Relaxed structures: I41/a SrMoO4(001) on P-3m1 Rb2PtC2(10-10)

1 cell of SrMoO4(001) on 1 of Rb2PtC2(10-10), with [010] along [0001]; the film is strained by −0.7% and −3.7% in the plane and +1.9% along its normal. The learned potential PET-MAD placed the film on the substrate, for up to three pairs of terminations. DFT then relaxed up to 6 Å on each side of the interface, with the rest of the substrate held and the rest of the film rigid, and the same atoms of each slab alone.

The interface (10 C, 7 Mo, 28 O, 5 Pt, 10 Rb and 7 Sr atoms), relaxed in r2SCAN+rVV10:
67
Lattice="5.1905 0 0 0 5.3518 0 0 0 57.6" pbc="T T F"
Rb 1.634 2.676 6.696
C 1.748 5.347 8.134
C 3.013 5.347 8.116
Pt 4.974 5.344 8.098
Rb 3.738 2.674 9.696
Rb 1.412 0.001 11.174
Pt 0 2.676 12.716
C 1.96 2.676 12.716
C 3.23 2.676 12.716
Rb 3.723 0 14.261
Rb 1.467 2.676 15.806
Pt 0 0 17.351
C 1.96 0 17.351
C 3.23 0 17.351
Rb 3.723 2.676 18.896
Rb 1.467 0 20.441
Pt 0 2.676 21.985
C 1.96 2.676 21.985
C 3.23 2.676 21.985
Rb 3.737 0.004 23.556
Rb 1.46 2.692 25.078
C 3.335 0.022 26.647
Pt 0.104 0.023 26.663
C 2.063 0.021 26.669
Rb 3.621 2.699 28.185
O 2.939 1.244 30.729
O 4.444 4.106 30.734
Mo 3.697 0.005 31.725
Sr 1.103 2.683 31.79
O 4.993 0.787 32.667
O 2.407 4.577 32.677
O 2.456 1.917 33.763
O 4.95 3.45 33.764
Sr 1.105 0.01 34.75
Mo 3.701 2.685 34.772
O 4.46 1.407 35.737
O 2.946 3.968 35.734
O 1.877 1.435 36.768
O 0.338 3.942 36.772
Sr 3.7 0.009 37.774
Mo 1.106 2.685 37.759
O 5.065 1.907 38.766
O 2.34 3.46 38.764
O 2.34 0.784 39.808
O 5.066 4.582 39.809
Mo 1.106 0.01 40.815
Sr 3.701 2.685 40.8
O 0.338 1.265 41.803
O 1.879 4.112 41.807
O 2.934 1.266 42.831
O 4.472 4.11 42.827
Mo 3.701 0.009 43.819
Sr 1.105 2.685 43.833
O 4.935 0.784 44.823
O 2.469 4.582 44.825
O 2.454 1.928 45.887
O 4.95 3.438 45.886
Sr 1.104 0.01 46.865
Mo 3.701 2.686 46.885
O 4.469 1.416 47.856
O 2.929 3.955 47.855
O 1.914 1.39 48.905
O 0.294 3.977 48.898
Mo 1.101 2.684 49.837
Sr 3.698 0.007 49.867
O 5.1 1.876 50.837
O 2.284 3.498 50.839

The strained slab of I41/a SrMoO4(001) alone (7 Mo, 28 O and 7 Sr atoms), relaxed in r2SCAN+rVV10:
42
Lattice="5.1905 0 0 0 5.3518 0 0 0 33.6" pbc="T T F"
O 2.92 1.21 6.773
O 4.507 4.171 6.773
Sr 1.118 2.69 7.745
Mo 3.713 0.014 7.777
O 4.992 0.838 8.721
O 2.436 4.542 8.72
O 2.467 1.914 9.761
O 4.962 3.464 9.761
Sr 1.118 0.014 10.746
Mo 3.714 2.69 10.753
O 4.467 1.427 11.739
O 2.963 3.957 11.736
O 1.889 1.438 12.774
O 0.351 3.946 12.778
Sr 3.713 0.013 13.78
Mo 1.118 2.689 13.766
O 5.077 1.911 14.772
O 2.353 3.464 14.77
O 2.352 0.788 15.815
O 5.078 4.586 15.815
Mo 1.119 0.014 16.821
Sr 3.714 2.689 16.806
O 0.35 1.269 17.809
O 1.891 4.116 17.814
O 2.946 1.27 18.837
O 4.485 4.114 18.833
Mo 3.713 0.013 19.825
Sr 1.117 2.689 19.84
O 4.948 0.788 20.829
O 2.482 4.587 20.831
O 2.466 1.932 21.893
O 4.963 3.442 21.892
Sr 1.117 0.014 22.871
Mo 3.713 2.69 22.891
O 4.482 1.42 23.862
O 2.942 3.959 23.861
O 1.926 1.394 24.912
O 0.306 3.981 24.905
Mo 1.113 2.688 25.843
Sr 3.711 0.011 25.874
O 5.112 1.88 26.843
O 2.296 3.502 26.846
